Relaxed structures from a DFT study of N on O's site in amorphous In-Ga oxide (In:Ga = 3:1)

They can include metastable forms and reference structures, such as a clean host or a free molecule. Learned potentials proposed many of the starting structures, and made any amorphous part.

A periodic cell (Ga18In54NO107, charge +1), relaxed in r2SCAN:
180
Lattice="13.3473 0 0 0 13.3473 0 0 0 13.3473" pbc="T T T"
In 8.546 12.188 0.016
In 10.101 4.524 0.094
O 10.265 0.269 0.253
O 3.599 4.778 0.276
Ga 5.486 5.045 0.397
In 7.869 7.027 0.397
O 7.35 0.585 0.536
O 4.354 0.572 0.772
In 3.745 2.634 0.825
In 0.319 10.883 0.811
O 1.862 1.577 0.86
O 5.779 3.284 0.856
In 10.364 9.723 0.879
In 1.867 5.782 1.157
O 13.341 6.834 1.343
O 6.779 11.239 1.255
In 3.234 9.014 1.437
In 0.086 2.556 1.547
O 11.499 3.901 1.478
O 9.335 6.085 1.454
O 6.219 6.27 1.54
In 2.598 13.053 1.59
O 8.75 8.702 1.81
O 9.569 11.632 1.805
In 7.422 2.307 1.86
O 3.335 11.081 1.952
O 11.985 10.051 2.135
Ga 10.434 0.004 2.168
O 1.299 9.375 2.224
O 3.169 7.042 2.316
O 11.856 1.315 2.404
O 5.232 9.163 2.387
O 0.979 4.412 2.491
O 0.789 12.204 2.46
O 9.108 1.178 2.786
In 12.371 5.365 2.833
In 8.068 10.547 2.787
O 3.603 3.001 2.943
In 12.93 8.275 2.932
O 8.369 3.8 3.047
Ga 9.39 7.323 2.987
In 5.087 11.345 3.03
In 10.358 2.795 3.249
O 11.198 7.092 3.204
In 5.424 7.197 3.154
O 0.994 1.852 3.429
O 6.307 1.548 3.544
O 3.901 13.258 3.472
Ga 4.5 1.664 3.748
O 11.341 12.469 3.688
In 1.801 10.811 3.783
In 13.143 0.273 3.855
O 7.718 6.923 3.887
Ga 11.43 10.674 3.938
Ga 7.405 5.039 3.99
O 6.842 11.628 4.06
O 11.803 3.9 4.199
O 5.584 5.266 4.175
N 9.6 10.037 4.23
In 1.951 3.456 4.264
O 0.345 6.671 4.269
In 2.387 7.072 4.259
O 9.404 8.642 4.625
O 12.915 9.732 4.59
O 3.81 10.911 4.755
In 7.113 0.234 4.938
O 4.322 7.656 4.952
O 2.068 9.042 5.085
O 1.455 12.499 5.097
O 2.686 5.252 5.269
O 3.834 1.747 5.543
O 10.097 2.201 5.54
O 8.114 4.738 5.662
Ga 4.016 9.361 5.736
In 3.55 12.878 5.653
O 12.494 0.851 5.816
In 7.641 8.167 5.828
Ga 9.321 11.015 5.828
O 8.774 12.757 5.866
In 4.688 5.658 6.04
Ga 8.602 3.057 6.119
In 12.001 3.092 6.147
O 0.722 3.585 6.123
Ga 0.539 9.206 6.146
In 0.335 5.744 6.252
O 5.868 9.498 6.315
O 11.053 11.318 6.312
O 5.572 12.888 6.296
O 7.183 1.881 6.387
In 10.647 0.202 6.547
O 11.652 5.366 6.597
O 6.316 6.878 6.871
In 0.481 12.736 6.915
O 8.324 10.018 6.991
O 0.443 7.685 7.142
In 4.997 2.239 7.185
O 8.973 7.142 7.276
O 0.404 10.595 7.311
In 6.53 11.315 7.362
O 5.516 4.272 7.497
O 3.473 9.364 7.535
Ga 10.725 6.552 7.575
In 7.681 5.426 7.654
O 2.717 12.398 7.739
O 8.755 3.569 7.93
O 3.855 6.485 7.872
O 1.009 1.112 8.042
O 11.255 8.306 8.13
O 0.923 5.263 8.238
In 5.208 8.296 8.198
In 11.832 10.655 8.174
O 12.123 12.76 8.199
O 11.97 2.746 8.296
In 1.274 3.218 8.319
O 9.752 0.881 8.352
In 7.809 1.554 8.506
O 3.239 2.286 8.624
In 9.039 8.887 8.694
Ga 3.315 10.839 8.66
Ga 2.301 6.282 8.844
O 7.504 12.583 8.834
O 5.82 1.442 8.897
O 5.127 11.114 8.93
Ga 2.494 0.451 9.045
O 10.347 5.611 9.187
In 13.096 7.982 9.205
O 7.008 8.807 9.189
In 10.38 3.494 9.432
In 4.98 5.28 9.403
O 10.086 10.702 9.397
In 12.679 1.001 9.459
O 7.102 5.833 9.648
In 9.537 12.669 9.748
O 1.679 7.665 9.824
O 2.973 4.933 9.963
O 12.726 9.953 10.069
O 4.683 7.538 10.233
In 5.811 12.681 10.188
O 2.576 10.353 10.257
O 3.748 0.149 10.366
O 0.527 2.664 10.37
O 8.536 2.733 10.372
O 1.023 13.173 10.376
In 4.547 2.15 10.515
O 9.622 8.185 10.562
O 11.178 0.338 10.758
O 5.551 3.906 10.837
Ga 10.475 6.566 10.779
O 12.313 6.901 10.885
In 6.717 7.606 10.863
In 10.914 9.789 11.245
In 0.896 11.177 11.222
In 7.571 4.434 11.281
In 2.909 8.462 11.313
O 8.41 12.992 11.422
O 11.144 3.757 11.509
O 6.084 1.093 11.578
Ga 12.83 3.179 11.827
In 2.329 4.553 11.835
O 3.065 2.52 11.997
O 9.264 5.793 11.966
In 1.653 0.898 12.144
In 8.218 1.557 12.106
O 5.752 11.798 12.149
O 6.526 5.878 12.4
Ga 11.698 0.041 12.496
O 1.909 6.679 12.505
O 9.507 10.559 12.544
O 7.192 8.602 12.579
O 1.079 9.451 12.602
O 12.404 11.637 12.554
In 13.3 7.598 12.66
O 12.914 1.484 12.754
O 11.505 8.618 12.91
O 4.1 8.96 12.935
O 0.612 4.107 12.973
O 1.702 12.283 13.047
Ga 5.721 0.058 13.093
O 8.4 3.299 13.221
In 5.849 10.011 13.237

A periodic cell (Ga18In54NO107, charge +1), relaxed in HSE06:
180
Lattice="13.3473 0 0 0 13.3473 0 0 0 13.3473" pbc="T T T"
In 8.586 12.209 0.019
In 10.079 4.526 0.083
O 10.317 0.244 0.258
O 3.592 4.767 0.297
Ga 5.483 5.04 0.41
In 7.827 7.041 0.405
O 7.352 0.588 0.536
O 4.363 0.581 0.781
In 0.353 10.889 0.817
O 1.87 1.573 0.885
In 3.745 2.631 0.856
O 5.773 3.289 0.897
In 10.373 9.724 0.854
In 1.865 5.809 1.161
O 6.821 11.198 1.195
O 13.343 6.847 1.339
O 9.298 6.096 1.427
In 0.093 2.559 1.546
O 11.478 3.924 1.467
O 6.162 6.322 1.52
In 3.265 9.019 1.469
In 2.626 13.045 1.598
O 8.765 8.715 1.793
O 9.588 11.632 1.799
In 7.415 2.291 1.885
O 3.355 11.079 1.97
O 11.992 10.034 2.107
Ga 10.466 0.015 2.158
O 1.313 9.388 2.228
O 3.146 7.053 2.334
O 11.879 1.334 2.403
O 0.967 4.424 2.468
O 5.212 9.154 2.47
O 0.819 12.206 2.466
O 9.143 1.206 2.739
In 12.36 5.369 2.824
In 8.082 10.562 2.759
In 12.937 8.273 2.924
O 3.6 2.971 2.978
O 8.356 3.797 3.045
Ga 9.389 7.329 2.964
In 5.077 11.311 3.072
In 10.36 2.81 3.231
O 11.197 7.095 3.171
In 5.418 7.19 3.182
O 0.969 1.887 3.445
O 3.904 13.241 3.492
O 6.313 1.524 3.569
O 11.381 12.459 3.648
Ga 4.505 1.639 3.778
In 1.807 10.814 3.79
In 13.156 0.282 3.85
O 7.736 6.915 3.888
Ga 11.416 10.664 3.882
Ga 7.415 5.04 4.005
O 6.848 11.639 4.006
In 1.93 3.489 4.241
O 11.772 3.922 4.194
O 5.597 5.286 4.188
N 9.589 10.041 4.225
O 0.342 6.665 4.273
In 2.374 7.078 4.273
O 9.377 8.666 4.595
O 12.876 9.712 4.577
O 3.798 10.895 4.777
In 7.083 0.206 4.975
O 4.297 7.644 4.974
O 2.044 9.045 5.087
O 1.464 12.496 5.106
O 2.696 5.248 5.249
O 3.885 1.685 5.584
O 10.095 2.208 5.55
O 8.1 4.714 5.675
In 3.56 12.854 5.678
O 12.482 0.84 5.801
In 7.649 8.166 5.83
Ga 4.014 9.348 5.752
Ga 9.319 11.025 5.82
O 8.788 12.769 5.817
In 4.682 5.662 6.043
Ga 8.594 3.04 6.138
In 11.991 3.095 6.133
O 0.701 3.598 6.111
Ga 0.504 9.204 6.132
In 0.323 5.75 6.266
O 5.872 9.475 6.323
O 11.024 11.347 6.348
O 5.585 12.799 6.3
O 7.178 1.864 6.411
In 10.641 0.208 6.553
O 11.658 5.373 6.609
O 6.326 6.868 6.861
In 0.474 12.742 6.902
O 8.324 10.02 6.983
O 0.422 7.691 7.143
In 4.992 2.253 7.214
O 8.976 7.143 7.272
O 0.37 10.598 7.286
In 6.528 11.271 7.405
O 5.492 4.273 7.487
O 3.489 9.356 7.548
In 7.688 5.432 7.649
Ga 10.73 6.561 7.58
O 2.717 12.389 7.752
O 8.738 3.571 7.941
O 3.873 6.475 7.895
O 1.014 1.108 8.034
O 11.255 8.307 8.138
O 0.99 5.248 8.212
In 5.213 8.274 8.198
In 11.826 10.687 8.183
O 12.148 12.774 8.194
O 9.717 0.832 8.349
O 11.916 2.719 8.273
In 1.278 3.207 8.296
In 7.805 1.551 8.519
O 3.232 2.295 8.635
In 9.043 8.89 8.684
Ga 3.313 10.829 8.67
O 5.822 1.448 8.905
Ga 2.318 6.286 8.877
O 7.482 12.563 8.867
O 5.118 11.101 8.952
Ga 2.485 0.449 9.051
O 10.354 5.61 9.18
In 13.104 8.015 9.204
O 7.015 8.784 9.174
In 10.377 3.504 9.433
In 4.984 5.253 9.394
O 10.079 10.704 9.395
In 12.682 1.008 9.451
O 7.083 5.83 9.637
O 1.675 7.67 9.834
In 9.523 12.661 9.77
O 2.999 4.97 10.017
O 12.715 9.971 10.065
O 4.678 7.573 10.24
In 5.784 12.689 10.18
O 3.758 0.158 10.349
O 0.494 2.683 10.318
O 2.556 10.353 10.26
O 8.532 2.737 10.368
O 1.04 13.192 10.395
In 4.539 2.148 10.527
O 9.627 8.18 10.54
O 11.204 0.3 10.743
O 5.57 3.887 10.812
Ga 10.485 6.566 10.767
In 6.7 7.595 10.846
O 12.317 6.929 10.875
In 10.906 9.761 11.222
In 0.896 11.189 11.231
In 7.577 4.443 11.271
In 2.905 8.479 11.325
O 8.431 13.022 11.446
O 11.147 3.745 11.493
O 6.07 1.093 11.585
Ga 12.834 3.176 11.802
In 2.337 4.548 11.862
O 9.277 5.774 11.936
O 3.059 2.51 12.008
In 8.163 1.577 12.096
O 5.723 11.818 12.129
In 1.661 0.889 12.175
O 6.529 5.859 12.407
Ga 11.726 0.035 12.481
O 1.903 6.682 12.522
O 9.551 10.589 12.528
O 7.171 8.587 12.554
O 1.075 9.456 12.594
O 12.468 11.657 12.57
O 12.937 1.485 12.731
In 13.301 7.611 12.657
O 0.612 4.095 12.949
O 11.503 8.617 12.889
O 4.092 8.996 12.953
Ga 5.724 0.055 13.1
O 1.743 12.285 13.06
O 8.388 3.306 13.197
In 5.856 10.035 13.167

A periodic cell (Ga18In54NO107, net moment 1 μB), relaxed in r2SCAN:
180
Lattice="13.3473 0 0 0 13.3473 0 0 0 13.3473" pbc="T T T"
In 10.176 4.407 0.002
In 8.54 12.145 0.144
O 3.658 4.841 0.289
In 7.976 7.013 0.289
O 10.298 0.164 0.36
Ga 5.547 5.136 0.506
O 7.329 0.58 0.597
O 4.362 0.629 0.819
In 3.785 2.693 0.834
O 1.885 1.628 0.853
O 5.821 3.36 0.921
In 10.4 9.748 0.9
In 0.318 10.954 0.855
In 1.914 5.814 1.151
In 3.084 9.095 1.238
O 6.952 11.113 1.195
O 9.447 5.959 1.283
O 0.035 6.84 1.334
O 11.577 3.875 1.451
In 0.091 2.538 1.551
O 6.345 6.413 1.564
O 8.885 8.543 1.723
In 2.594 13.129 1.65
In 7.449 2.324 1.903
O 5.082 9.29 1.99
O 3.258 11.148 2
O 9.563 11.527 1.968
O 12.035 10.067 2.127
O 1.283 9.428 2.24
O 3.153 7.146 2.259
Ga 10.429 13.296 2.268
O 11.862 1.308 2.447
O 1.035 4.404 2.466
O 0.772 12.26 2.498
O 9.117 1.159 2.841
In 12.453 5.338 2.817
Ga 9.572 7.099 2.754
In 12.994 8.285 2.935
In 7.972 10.261 2.866
O 3.649 3.032 2.954
O 8.458 3.822 3.035
In 5.078 11.293 3.023
In 5.514 7.505 3.111
O 11.312 7.087 3.214
In 10.384 2.783 3.259
O 1.041 1.85 3.43
O 3.915 13.29 3.499
O 6.339 1.647 3.616
Ga 4.529 1.683 3.765
In 1.831 10.842 3.786
O 11.383 12.481 3.76
In 13.163 0.305 3.903
Ga 11.474 10.679 3.903
O 6.858 11.779 3.881
Ga 7.588 5.125 4.005
O 6.807 8.919 3.974
O 5.803 5.58 4.133
O 8.453 6.765 4.135
O 11.843 3.887 4.194
In 2.444 7.091 4.223
N 9.708 10.021 4.183
In 1.991 3.465 4.259
O 0.407 6.653 4.258
O 12.916 9.725 4.604
O 3.828 10.916 4.766
In 7.118 0.213 4.926
O 4.306 7.727 4.946
O 2.053 9.067 5.08
O 1.468 12.508 5.129
O 2.777 5.245 5.201
O 3.837 1.765 5.555
O 10.108 2.182 5.576
O 7.974 4.595 5.719
In 7.517 8.188 5.736
In 3.566 12.891 5.66
Ga 3.965 9.386 5.799
Ga 9.331 10.978 5.768
O 12.491 0.848 5.859
O 8.763 12.715 5.887
In 4.757 5.699 5.963
O 0.741 3.595 6.108
Ga 8.589 2.978 6.174
In 12.013 3.08 6.157
In 0.33 5.746 6.227
Ga 0.548 9.217 6.157
O 5.572 12.878 6.317
O 11.02 11.311 6.381
O 7.187 1.795 6.455
O 5.731 9.557 6.535
In 10.635 0.166 6.587
O 11.653 5.355 6.572
O 6.316 6.894 6.895
O 8.301 9.949 6.892
In 0.485 12.729 6.947
O 0.421 7.68 7.127
In 5.013 2.228 7.193
O 8.975 7.153 7.201
O 0.389 10.589 7.339
In 6.499 11.32 7.437
O 5.495 4.271 7.453
Ga 10.712 6.543 7.536
In 7.699 5.434 7.635
O 3.325 9.343 7.579
O 3.842 6.484 7.816
O 2.694 12.416 7.763
O 8.735 3.534 7.972
O 0.994 1.12 8.06
O 11.238 8.291 8.119
O 0.906 5.254 8.217
In 5.161 8.311 8.209
In 11.819 10.654 8.212
O 12.132 12.752 8.237
O 11.952 2.726 8.307
In 1.291 3.216 8.317
O 9.729 0.82 8.404
In 7.785 1.494 8.563
O 3.239 2.275 8.63
In 9.005 8.869 8.635
Ga 3.244 10.833 8.668
Ga 2.299 6.271 8.79
O 5.787 1.398 8.923
O 7.467 12.539 8.931
O 5.044 11.134 8.99
Ga 2.47 0.46 9.069
O 10.342 5.586 9.142
In 13.077 7.97 9.187
O 6.992 8.842 9.186
In 4.98 5.277 9.337
In 10.356 3.464 9.429
O 10.048 10.672 9.404
In 12.665 0.996 9.491
O 7.109 5.829 9.628
O 1.658 7.635 9.785
In 9.513 12.631 9.838
O 2.973 4.93 9.925
O 12.696 9.922 10.103
O 4.684 7.495 10.192
O 2.498 10.347 10.262
In 5.738 12.645 10.27
O 3.673 0.184 10.449
O 0.552 2.643 10.361
O 8.521 2.692 10.404
O 0.993 13.168 10.4
In 4.539 2.157 10.521
O 9.574 8.138 10.521
Ga 10.464 6.537 10.732
O 11.16 0.335 10.809
O 5.558 3.905 10.772
In 6.722 7.603 10.827
O 12.296 6.896 10.871
In 2.905 8.435 11.225
In 10.86 9.713 11.236
In 7.552 4.416 11.265
In 0.869 11.181 11.272
O 11.186 3.714 11.482
O 8.4 12.947 11.523
O 6.053 1.076 11.617
Ga 12.888 3.174 11.822
In 2.378 4.604 11.829
O 9.274 5.719 11.901
O 3.093 2.571 12.019
In 1.712 0.896 12.143
In 8.165 1.52 12.139
O 5.653 11.785 12.229
O 6.543 5.858 12.412
Ga 11.701 0.041 12.544
O 1.917 6.705 12.475
O 7.217 8.596 12.527
O 9.577 10.6 12.566
O 12.438 11.659 12.583
In 13.296 7.606 12.659
O 1.088 9.465 12.698
O 12.926 1.491 12.775
O 4.066 8.972 12.795
O 0.645 4.152 12.93
O 11.48 8.575 12.909
O 1.728 12.312 13.08
Ga 5.707 0.043 13.151
O 8.433 3.243 13.242
In 5.833 9.941 13.28

A periodic cell (Ga18In54NO107, net moment 1 μB), relaxed in HSE06:
180
Lattice="13.3473 0 0 0 13.3473 0 0 0 13.3473" pbc="T T T"
In 8.575 12.151 0.138
O 10.329 0.161 0.349
O 3.647 4.824 0.304
In 7.941 7.009 0.299
Ga 5.542 5.122 0.517
O 7.331 0.578 0.597
O 4.365 0.63 0.824
O 1.885 1.625 0.883
In 3.78 2.684 0.862
In 10.399 9.744 0.877
In 0.337 10.96 0.857
O 5.81 3.355 0.959
In 1.91 5.837 1.142
O 7.019 11.068 1.139
O 9.412 5.953 1.264
O 0.04 6.851 1.324
In 3.103 9.097 1.274
O 11.571 3.891 1.434
In 0.086 2.542 1.552
O 6.299 6.439 1.551
O 8.902 8.539 1.715
In 2.615 13.115 1.652
In 7.442 2.304 1.924
O 5.095 9.298 2.012
O 3.266 11.141 2.029
O 9.589 11.527 1.951
O 12.042 10.047 2.093
O 1.289 9.439 2.244
Ga 10.449 13.304 2.247
O 3.125 7.155 2.265
O 11.875 1.323 2.44
O 1.028 4.42 2.442
O 0.794 12.263 2.5
Ga 9.576 7.087 2.735
O 9.146 1.182 2.797
In 12.449 5.335 2.806
In 7.983 10.269 2.846
In 13.003 8.279 2.923
O 3.641 3.001 2.985
O 8.443 3.81 3.043
In 5.541 7.519 3.132
In 5.059 11.273 3.069
In 10.382 2.791 3.245
O 11.322 7.079 3.17
O 1 1.895 3.449
O 3.906 13.276 3.518
O 6.339 1.609 3.63
O 11.419 12.476 3.717
Ga 4.53 1.659 3.793
Ga 11.476 10.677 3.841
In 1.829 10.847 3.793
O 6.853 11.792 3.819
In 13.17 0.315 3.895
Ga 7.607 5.125 4.025
O 6.846 8.915 3.981
O 5.829 5.61 4.149
O 8.478 6.756 4.131
In 1.97 3.503 4.233
O 11.809 3.907 4.187
In 2.439 7.094 4.227
N 9.708 10.057 4.177
O 0.411 6.647 4.264
O 12.883 9.705 4.586
O 3.813 10.902 4.788
O 4.295 7.734 4.941
In 7.09 0.178 4.954
O 2.032 9.067 5.08
O 1.475 12.508 5.135
O 2.804 5.245 5.173
O 3.888 1.706 5.596
O 10.103 2.191 5.588
O 7.969 4.582 5.735
In 3.574 12.871 5.684
O 12.48 0.842 5.844
In 7.513 8.189 5.751
Ga 3.951 9.376 5.818
Ga 9.336 10.987 5.779
O 8.781 12.726 5.833
In 4.76 5.711 5.96
In 12.004 3.085 6.143
O 0.722 3.616 6.092
Ga 0.515 9.216 6.142
Ga 8.578 2.964 6.192
In 0.31 5.759 6.24
O 5.587 12.787 6.312
O 10.996 11.341 6.423
O 7.18 1.78 6.47
In 10.629 0.179 6.59
O 11.653 5.361 6.588
O 5.724 9.535 6.551
O 6.322 6.889 6.892
O 8.299 9.948 6.888
In 0.481 12.74 6.934
O 0.396 7.689 7.129
In 5.014 2.254 7.218
O 8.973 7.152 7.208
O 0.358 10.597 7.309
O 5.473 4.282 7.442
Ga 10.712 6.55 7.547
In 6.489 11.28 7.48
In 7.702 5.439 7.635
O 3.329 9.34 7.593
O 3.859 6.484 7.835
O 2.693 12.41 7.773
O 1.002 1.123 8.05
O 8.716 3.534 7.986
O 11.235 8.288 8.13
O 0.971 5.244 8.187
In 5.159 8.299 8.218
In 11.819 10.69 8.226
O 12.162 12.769 8.236
O 11.891 2.697 8.282
In 1.303 3.211 8.293
O 9.689 0.766 8.395
In 7.779 1.487 8.572
O 3.234 2.287 8.644
In 9.011 8.87 8.631
Ga 3.238 10.828 8.679
Ga 2.316 6.282 8.815
O 5.792 1.419 8.923
O 5.035 11.107 9.014
O 7.438 12.515 8.963
Ga 2.469 0.463 9.074
O 10.346 5.583 9.143
In 13.08 8.001 9.189
O 7.001 8.82 9.176
In 4.983 5.258 9.332
In 10.347 3.473 9.43
O 10.045 10.675 9.402
In 12.671 1.01 9.48
O 7.089 5.827 9.624
O 1.654 7.645 9.792
In 9.502 12.62 9.854
O 2.998 4.97 9.968
O 12.686 9.94 10.096
O 4.681 7.528 10.204
O 0.512 2.676 10.307
O 2.477 10.347 10.266
In 5.719 12.625 10.284
O 3.705 0.176 10.416
O 8.52 2.691 10.407
O 1.019 13.2 10.419
In 4.543 2.142 10.534
O 9.577 8.134 10.506
Ga 10.469 6.536 10.727
O 11.181 0.316 10.788
O 5.569 3.885 10.75
In 6.71 7.598 10.816
O 12.296 6.923 10.863
In 2.899 8.448 11.24
In 10.857 9.688 11.216
In 7.553 4.416 11.257
In 0.874 11.2 11.282
O 11.183 3.714 11.477
O 8.422 12.968 11.538
O 6.05 1.062 11.621
Ga 12.89 3.187 11.797
In 2.392 4.596 11.846
O 9.277 5.706 11.881
O 3.086 2.551 12.024
In 8.137 1.528 12.138
In 1.701 0.898 12.182
O 5.641 11.784 12.238
O 6.544 5.828 12.423
Ga 11.716 0.05 12.525
O 1.915 6.713 12.482
O 7.186 8.567 12.521
O 9.623 10.622 12.544
O 12.494 11.695 12.593
In 13.297 7.621 12.655
O 1.066 9.48 12.688
O 12.943 1.505 12.752
O 4.04 9.011 12.817
O 0.653 4.152 12.9
O 11.479 8.576 12.893
O 1.76 12.32 13.094
Ga 5.712 0.038 13.159
O 8.424 3.242 13.228
In 10.158 4.402 13.338
In 5.833 9.941 13.275

A periodic cell (Ga18In54NO107, charge -1), relaxed in r2SCAN:
180
Lattice="13.3473 0 0 0 13.3473 0 0 0 13.3473" pbc="T T T"
In 10.21 4.476 0.029
In 8.378 12.048 0.051
O 10.235 0.373 0.215
O 3.66 4.85 0.277
In 7.991 7.02 0.311
Ga 5.545 5.142 0.511
O 7.394 0.608 0.555
O 4.391 0.643 0.79
In 3.779 2.696 0.819
In 10.387 9.79 0.847
O 1.9 1.602 0.859
O 5.822 3.365 0.913
In 0.283 10.961 0.879
In 1.874 5.789 1.125
In 3.035 9.067 1.215
O 9.473 6 1.317
O 0.005 6.834 1.32
O 6.943 11.024 1.278
O 11.593 3.864 1.457
In 0.099 2.504 1.56
O 6.344 6.418 1.562
In 2.643 13.098 1.637
O 8.899 8.578 1.703
O 9.57 11.626 1.78
In 7.439 2.325 1.888
O 5.024 9.211 1.967
O 3.28 11.119 2.008
O 11.988 10.046 2.122
O 3.093 7.122 2.228
O 1.258 9.426 2.248
Ga 10.389 13.304 2.193
O 11.84 1.264 2.391
O 1.024 4.38 2.46
O 0.795 12.261 2.487
O 9.109 1.17 2.817
In 12.451 5.325 2.828
Ga 9.585 7.187 2.784
O 3.63 3.027 2.935
In 12.963 8.288 2.941
O 8.459 3.822 3.018
In 8.101 10.343 2.962
In 5.125 11.167 3.026
In 5.565 7.506 3.136
In 10.377 2.774 3.251
O 11.315 7.056 3.252
O 0.975 1.841 3.455
O 3.9 13.298 3.487
O 6.335 1.677 3.618
Ga 4.523 1.681 3.745
O 11.342 12.431 3.697
In 1.829 10.832 3.783
In 13.115 0.249 3.879
Ga 11.33 10.609 3.926
O 6.845 11.835 3.867
Ga 7.596 5.113 4.003
O 6.75 9.011 3.967
O 5.804 5.547 4.12
O 8.382 6.792 4.084
O 11.836 3.86 4.193
O 0.408 6.641 4.248
In 2.443 7.085 4.202
In 1.989 3.439 4.262
N 9.656 9.822 4.303
O 12.89 9.738 4.59
O 3.825 10.908 4.762
In 7.112 0.232 4.935
O 4.3 7.723 4.935
O 2.046 9.058 5.083
O 1.456 12.496 5.128
O 2.773 5.239 5.197
O 3.814 1.792 5.532
O 10.097 2.173 5.579
In 3.551 12.894 5.629
O 8.045 4.611 5.715
In 7.638 8.247 5.66
O 12.464 0.816 5.846
Ga 3.959 9.384 5.81
Ga 9.324 10.921 5.761
In 4.773 5.714 5.947
O 8.727 12.677 5.895
In 12.016 3.052 6.15
O 0.739 3.576 6.106
Ga 0.514 9.21 6.127
Ga 8.593 2.978 6.208
In 0.341 5.736 6.211
O 5.538 12.926 6.324
O 11.003 11.332 6.392
O 7.192 1.802 6.467
O 5.716 9.595 6.536
In 10.595 0.146 6.568
O 11.665 5.352 6.562
O 6.368 6.933 6.83
In 0.464 12.715 6.941
O 8.261 9.986 6.962
O 0.415 7.674 7.11
In 5.023 2.217 7.161
O 9.01 7.163 7.191
O 0.379 10.574 7.328
O 5.508 4.273 7.425
In 6.493 11.358 7.423
Ga 10.742 6.553 7.529
In 7.712 5.465 7.619
O 3.34 9.334 7.603
O 3.882 6.489 7.798
O 2.684 12.404 7.765
O 0.983 1.112 8.05
O 8.711 3.537 8.009
O 11.257 8.298 8.129
O 0.937 5.253 8.192
In 5.208 8.306 8.183
In 11.815 10.645 8.2
O 11.944 2.73 8.297
In 1.306 3.212 8.303
O 12.127 12.743 8.26
O 9.721 0.824 8.389
In 7.783 1.511 8.624
O 3.237 2.261 8.611
In 8.989 8.865 8.629
Ga 3.262 10.834 8.679
Ga 2.33 6.271 8.755
O 5.776 1.416 8.901
O 7.471 12.556 8.918
O 5.054 11.174 9.012
Ga 2.457 0.452 9.057
O 10.377 5.585 9.132
In 13.099 7.978 9.177
O 6.992 8.802 9.22
In 5.01 5.255 9.321
In 10.364 3.47 9.437
O 10.051 10.663 9.396
In 12.657 1.007 9.481
O 7.136 5.773 9.635
O 1.678 7.624 9.758
In 9.513 12.621 9.803
O 2.994 4.928 9.895
O 12.705 9.925 10.108
O 4.703 7.461 10.186
O 0.553 2.662 10.334
O 2.498 10.335 10.265
In 5.788 12.651 10.304
O 0.946 13.159 10.41
O 3.607 0.186 10.479
In 4.536 2.14 10.514
O 8.607 2.636 10.473
O 9.562 8.116 10.502
Ga 10.472 6.527 10.726
O 11.118 0.422 10.81
O 5.548 3.897 10.78
In 6.746 7.536 10.838
O 12.305 6.906 10.862
In 2.944 8.411 11.184
In 10.85 9.684 11.199
In 7.546 4.304 11.327
In 0.871 11.175 11.287
O 6.043 1.065 11.543
O 11.207 3.714 11.505
O 8.384 12.96 11.475
Ga 12.924 3.195 11.816
In 2.414 4.628 11.806
O 9.288 5.718 11.902
O 3.089 2.587 12.014
In 1.763 0.869 12.127
In 8.723 1.458 12.286
O 5.816 11.793 12.29
O 6.578 5.82 12.422
Ga 11.729 0.088 12.523
O 1.928 6.735 12.458
O 7.194 8.568 12.532
O 9.542 10.588 12.492
O 12.408 11.705 12.622
In 13.291 7.621 12.656
O 1.045 9.49 12.732
O 12.97 1.515 12.765
O 4.03 9.025 12.771
O 0.678 4.197 12.908
O 11.463 8.579 12.884
Ga 5.766 0.146 13.105
O 1.737 12.295 13.074
O 8.49 3.264 13.259
In 5.818 9.906 13.315
